Relaxed structures from a DFT study of Ti on Ni's site at the 1/2⟨110⟩ edge dislocation in Ni (Fm-3m)

They can include metastable forms and reference structures, such as a clean host or a free molecule. Learned potentials proposed many of the starting structures, and made any amorphous part.

The defect in the perfect supercell (Ni287Ti, net moment 181.2 μB), relaxed in RPBE with the first 48 atoms held:
288
Lattice="20.1097 0 0 10.0548 18.4719 0 0 0 8.7077" pbc="T T T"
Ni 5.027 6.157 0
Ni 7.541 6.157 0
Ni 10.055 6.157 0
Ni 12.569 6.157 0
Ni 8.798 2.052 0.726
Ni 16.339 8.21 0.726
Ni 18.853 8.21 0.726
Ni 21.367 8.21 0.726
Ni 18.853 14.367 0.726
Ni 7.541 4.105 1.451
Ni 10.055 4.105 1.451
Ni 17.596 10.262 1.451
Ni 20.11 10.262 1.451
Ni 8.798 0 2.177
Ni 6.284 6.157 2.177
Ni 8.798 6.157 2.177
Ni 11.312 6.157 2.177
Ni 18.853 12.315 2.177
Ni 15.082 8.21 2.903
Ni 17.596 8.21 2.903
Ni 20.11 8.21 2.903
Ni 22.623 8.21 2.903
Ni 8.798 4.105 3.628
Ni 18.853 10.262 3.628
Ni 5.027 6.157 4.354
Ni 7.541 6.157 4.354
Ni 10.055 6.157 4.354
Ni 12.569 6.157 4.354
Ni 8.798 2.052 5.08
Ni 16.339 8.21 5.08
Ni 18.853 8.21 5.08
Ni 21.367 8.21 5.08
Ni 18.853 14.367 5.08
Ni 7.541 4.105 5.805
Ni 10.055 4.105 5.805
Ni 17.596 10.262 5.805
Ni 20.11 10.262 5.805
Ni 8.798 0 6.531
Ni 6.284 6.157 6.531
Ni 8.798 6.157 6.531
Ni 11.312 6.157 6.531
Ni 18.853 12.315 6.531
Ni 15.082 8.21 7.257
Ni 17.596 8.21 7.257
Ni 20.11 8.21 7.257
Ni 22.623 8.21 7.257
Ni 8.798 4.105 7.982
Ni 18.853 10.262 7.982
Ni 0.014 0.023 0.005
Ni 2.521 0.004 0
Ni 5.032 0.002 0.002
Ni 7.543 0.001 0.001
Ni 10.053 0.001 0.001
Ni 12.564 0.002 0.002
Ni 15.075 0.004 0
Ni 17.582 0.023 0.005
Ni 15.082 6.16 0
Ni 22.624 6.16 0
Ni 7.54 12.307 0.003
Ni 10.055 12.307 0.003
Ni 12.567 12.315 0
Ni 15.083 12.314 -0.001
Ni 17.596 12.314 0
Ni 20.11 12.314 0
Ni 22.623 12.314 -0.001
Ni 25.138 12.315 0
Ni 1.27 2.075 0.731
Ni 3.774 2.055 0.727
Ni 6.286 2.053 0.726
Ni 11.31 2.053 0.726
Ni 13.822 2.055 0.727
Ni 16.326 2.075 0.731
Ni 18.853 2.061 0.723
Ni 6.284 8.208 0.727
Ni 8.798 8.208 0.727
Ni 11.312 8.208 0.727
Ni 13.825 8.211 0.726
Ni 23.881 8.21 0.726
Ni 8.797 14.345 0.743
Ni 11.306 14.371 0.724
Ni 13.826 14.367 0.724
Ni 16.34 14.367 0.725
Ni 21.365 14.367 0.725
Ni 23.879 14.367 0.724
Ni 26.399 14.372 0.724
Ni 17.595 4.111 1.449
Ni 20.11 4.111 1.449
Ni 12.579 16.421 1.449
Ni 25.126 16.421 1.449
Ni 2.518 4.111 1.453
Ni 5.029 4.106 1.452
Ni 12.567 4.106 1.452
Ni 15.078 4.112 1.453
Ni 7.54 10.258 1.454
Ni 10.056 10.258 1.454
Ni 12.569 10.263 1.452
Ni 15.083 10.262 1.451
Ni 22.623 10.262 1.451
Ni 25.137 10.262 1.452
Ni 10.069 16.421 1.47
Ni 15.089 16.42 1.452
Ni 17.598 16.419 1.452
Ni 20.108 16.42 1.452
Ni 22.617 16.42 1.452
Ni 27.637 16.42 1.47
Ni 1.264 0.005 2.176
Ni 3.774 0.001 2.178
Ni 6.286 0.001 2.178
Ni 11.31 0.001 2.178
Ni 13.822 0.001 2.178
Ni 16.332 0.005 2.176
Ni 3.771 6.158 2.177
Ni 13.825 6.158 2.177
Ni 16.339 6.16 2.177
Ni 18.853 6.16 2.176
Ni 21.367 6.16 2.177
Ni 8.798 12.294 2.194
Ni 11.31 12.316 2.178
Ni 13.826 12.314 2.176
Ni 16.34 12.314 2.176
Ni 21.366 12.314 2.176
Ni 23.88 12.314 2.176
Ni 26.396 12.316 2.178
Ni 28.908 18.469 2.166
Ni 2.517 2.054 2.905
Ni 5.029 2.053 2.904
Ni 7.542 2.053 2.903
Ni 10.054 2.053 2.903
Ni 12.567 2.054 2.904
Ni 15.079 2.055 2.905
Ni 17.595 2.054 2.895
Ni 20.11 2.054 2.895
Ni 5.028 8.21 2.903
Ni 7.541 8.207 2.904
Ni 10.055 8.207 2.904
Ni 12.568 8.21 2.903
Ni 10.056 14.366 2.912
Ni 12.571 14.366 2.9
Ni 15.084 14.366 2.901
Ni 17.597 14.367 2.902
Ni 20.109 14.367 2.902
Ni 22.622 14.366 2.901
Ni 25.135 14.366 2.9
Ni 27.65 14.366 2.912
Ni 3.772 4.106 3.629
Ni 6.285 4.105 3.629
Ni 11.311 4.105 3.629
Ni 13.824 4.106 3.629
Ni 16.339 4.105 3.627
Ni 18.853 4.111 3.622
Ni 21.366 4.105 3.627
Ni 6.284 10.262 3.629
Ni 8.798 10.256 3.634
Ni 11.312 10.262 3.63
Ni 13.827 10.261 3.627
Ni 16.34 10.262 3.628
Ni 21.366 10.262 3.628
Ni 23.879 10.261 3.627
Ni 11.339 16.419 3.628
Ni 13.834 16.419 3.628
Ni 16.342 16.42 3.628
Ni 18.853 16.419 3.628
Ni 21.363 16.419 3.628
Ni 23.871 16.42 3.628
Ni 26.366 16.42 3.628
Ni 28.907 16.419 3.628
Ni 0.001 0.001 4.344
Ni 17.595 0.002 4.344
Ni 2.516 0.001 4.356
Ni 5.029 0.001 4.355
Ni 7.542 0 4.354
Ni 10.054 0 4.354
Ni 12.567 0.001 4.355
Ni 15.08 0.001 4.356
Ni 15.083 6.157 4.354
Ni 17.596 6.16 4.353
Ni 20.11 6.16 4.353
Ni 22.623 6.157 4.354
Ni 7.54 12.313 4.361
Ni 10.056 12.313 4.361
Ni 12.572 12.312 4.352
Ni 15.084 12.313 4.353
Ni 17.597 12.314 4.354
Ni 20.109 12.314 4.353
Ni 22.622 12.314 4.353
Ni 25.134 12.313 4.352
Ni 1.255 2.051 5.078
Ni 3.771 2.053 5.08
Ni 6.285 2.053 5.08
Ni 11.311 2.053 5.08
Ni 13.825 2.053 5.08
Ni 16.341 2.051 5.078
Ni 18.853 2.073 5.062
Ni 6.284 8.207 5.08
Ni 8.798 8.207 5.08
Ni 11.312 8.207 5.08
Ni 13.826 8.209 5.08
Ni 23.88 8.209 5.08
Ni 8.798 14.37 5.09
Ni 11.319 14.362 5.08
Ni 13.829 14.366 5.078
Ni 16.341 14.366 5.078
Ni 21.365 14.366 5.078
Ni 23.877 14.366 5.078
Ni 26.387 14.363 5.08
Ni 2.514 4.104 5.804
Ni 5.028 4.105 5.806
Ni 12.568 4.105 5.806
Ni 15.082 4.104 5.804
Ni 17.595 4.109 5.803
Ni 20.11 4.109 5.803
Ni 7.54 10.256 5.808
Ni 10.055 10.256 5.808
Ni 12.573 10.256 5.804
Ni 15.084 10.261 5.805
Ni 22.622 10.261 5.805
Ni 25.133 10.256 5.803
Ni 10.069 16.419 5.785
Ni 12.579 16.418 5.807
Ni 15.089 16.419 5.804
Ni 17.598 16.419 5.805
Ni 20.108 16.419 5.805
Ni 22.617 16.419 5.804
Ni 25.126 16.418 5.807
Ni 27.637 16.419 5.785
Ni 3.772 0 6.532
Ni 6.285 0 6.532
Ni 11.31 0 6.532
Ni 13.824 0 6.532
Ni 18.852 0.023 6.513
Ni 3.77 6.157 6.53
Ni 13.826 6.157 6.53
Ni 16.339 6.159 6.53
Ni 18.853 6.159 6.53
Ni 21.367 6.159 6.53
Ni 8.798 12.306 6.533
Ni 11.325 12.293 6.526
Ni 13.829 12.312 6.53
Ni 16.34 12.314 6.53
Ni 21.365 12.314 6.53
Ni 23.876 12.312 6.53
Ni 26.381 12.293 6.526
Ni 11.307 18.468 6.532
Ni 26.399 18.468 6.532
Ni 2.513 2.052 7.256
Ni 5.028 2.053 7.257
Ni 7.541 2.053 7.257
Ni 10.055 2.053 7.257
Ni 12.568 2.053 7.257
Ni 15.083 2.052 7.256
Ni 17.595 2.061 7.253
Ni 20.11 2.06 7.254
Ni 5.026 8.207 7.257
Ni 7.541 8.207 7.258
Ni 10.055 8.207 7.258
Ni 12.569 8.207 7.257
Ni 10.069 14.344 7.251
Ni 27.637 14.345 7.251
Ni 12.575 14.363 7.256
Ni 15.087 14.365 7.254
Ni 17.598 14.366 7.256
Ni 20.108 14.366 7.256
Ni 22.619 14.365 7.255
Ni 25.13 14.363 7.256
Ni 3.77 4.105 7.982
Ni 6.284 4.105 7.982
Ni 11.312 4.105 7.982
Ni 13.826 4.105 7.982
Ni 16.338 4.11 7.98
Ni 18.853 4.109 7.98
Ni 21.368 4.11 7.98
Ni 6.283 10.257 7.984
Ni 8.798 10.258 7.984
Ni 11.313 10.257 7.984
Ni 13.825 10.262 7.982
Ni 16.339 10.262 7.982
Ni 21.366 10.262 7.982
Ni 23.88 10.262 7.982
Ni 11.339 16.419 7.982
Ni 13.852 16.419 7.982
Ni 16.347 16.419 7.982
Ni 18.853 16.419 7.982
Ni 21.358 16.42 7.982
Ni 23.854 16.42 7.982
Ni 26.366 16.42 7.981
Ti 28.908 16.42 7.982
Ni 17.596 6.16 8.707
Ni 20.11 6.16 8.707
